Relaxed crystal structures

NaFe3O5 (Pnnm), relaxed in r2SCAN+U:
{"group": "Pnnm", "cell": {"a": 10.299, "b": 12.552, "c": 3.015}, "sites": [["Na", "4g", 0.0206, 0.2381, 0], ["Fe", "2a", 0, 0, 0], ["Fe", "2d", 0, 0.5, 0.5], ["Fe", "4g", 0.2214, 0.6195, 0], ["Fe", "4g", 0.2612, 0.3628, 0], ["O", "4g", 0.127, 0.4632, 0], ["O", "4g", 0.164, 0.0798, 0], ["O", "4g", 0.2748, 0.7739, 0], ["O", "4g", 0.4118, 0.1411, 0], ["O", "4g", 0.4328, 0.4029, 0]]}

KFeO2 (Pna21), relaxed in r2SCAN+U:
{"group": "Pna2_1", "cell": {"a": 5.716, "b": 7.967, "c": 5.651}, "sites": [["K", "4a", 0.4568, 0.1231, 0.49], ["Fe", "4a", 0.0493, 0.1255, 0.01], ["O", "4a", 0.3605, 0.1871, 0.9531], ["O", "4a", 0.0183, 0.0637, 0.3278]]}

CsFeO2 (Pnma), relaxed in r2SCAN+U:
{"group": "Pnma", "cell": {"a": 6.042, "b": 6.08, "c": 8.214}, "sites": [["Cs", "4c", 0.0715, 0.25, 0.3777], ["Fe", "4c", 0.0421, 0.25, 0.8726], ["O", "4a", 0, 0, 0], ["O", "4c", 0.3332, 0.25, 0.7956]]}

KFeO2 (Pnma), relaxed in r2SCAN+U:
{"group": "Pnma", "cell": {"a": 5.836, "b": 5.936, "c": 7.579}, "sites": [["K", "4c", 0.1204, 0.25, 0.3671], ["Fe", "4c", 0.078, 0.25, 0.8675], ["O", "4a", 0, 0, 0], ["O", "4c", 0.3962, 0.25, 0.8355]]}

RbFeO2 (Pna21), relaxed in r2SCAN+U:
{"group": "Pna2_1", "cell": {"a": 5.819, "b": 8.178, "c": 5.795}, "sites": [["Rb", "4a", 0.4629, 0.1226, 0.485], ["Fe", "4a", 0.04, 0.1252, -0.0003], ["O", "4a", 0.3401, 0.1994, 0.9524], ["O", "4a", 0.0101, 0.0526, 0.3042]]}

BaFe2O4 (P21), relaxed in r2SCAN+U:
{"group": "P2_1", "cell": {"a": 8.923, "b": 9.337, "c": 5.471, "beta": 92.88}, "sites": [["Ba", "2a", 0.4974, 0.0055, 0.2457], ["Ba", "2a", 0.0295, 1, 0.2024], ["Fe", "2a", 0.1944, 0.8331, 0.711], ["Fe", "2a", 0.7985, 0.8395, 0.7344], ["Fe", "2a", 0.7096, 0.6706, 0.2317], ["Fe", "2a", 0.6816, 0.1742, 0.7997], ["O", "2a", 0.2654, 0.1705, 0.4262], ["O", "2a", 0.733, 0.3259, 0.6009], ["O", "2a", 0.3269, 0.4936, 0.3418], ["O", "2a", 0.2677, 0.9875, 0.8993], ["O", "2a", 0.1708, 0.2985, 0.9308], ["O", "2a", 0.2162, 0.6639, 0.8922], ["O", "2a", 0.4854, 0.2213, 0.8748], ["O", "2a", 0.9935, 0.8841, 0.6529]]}

CsFeO2 (Ima2), relaxed in r2SCAN+U:
{"group": "Ima2", "cell": {"a": 5.986, "b": 8.434, "c": 5.889}, "sites": [["Cs", "4b", 0.25, 0.6266, 0], ["Fe", "4b", 0.25, 0.1265, -0.0048], ["O", "4a", 0, 0, 0.9425], ["O", "4b", 0.25, 0.2015, 0.2943]]}
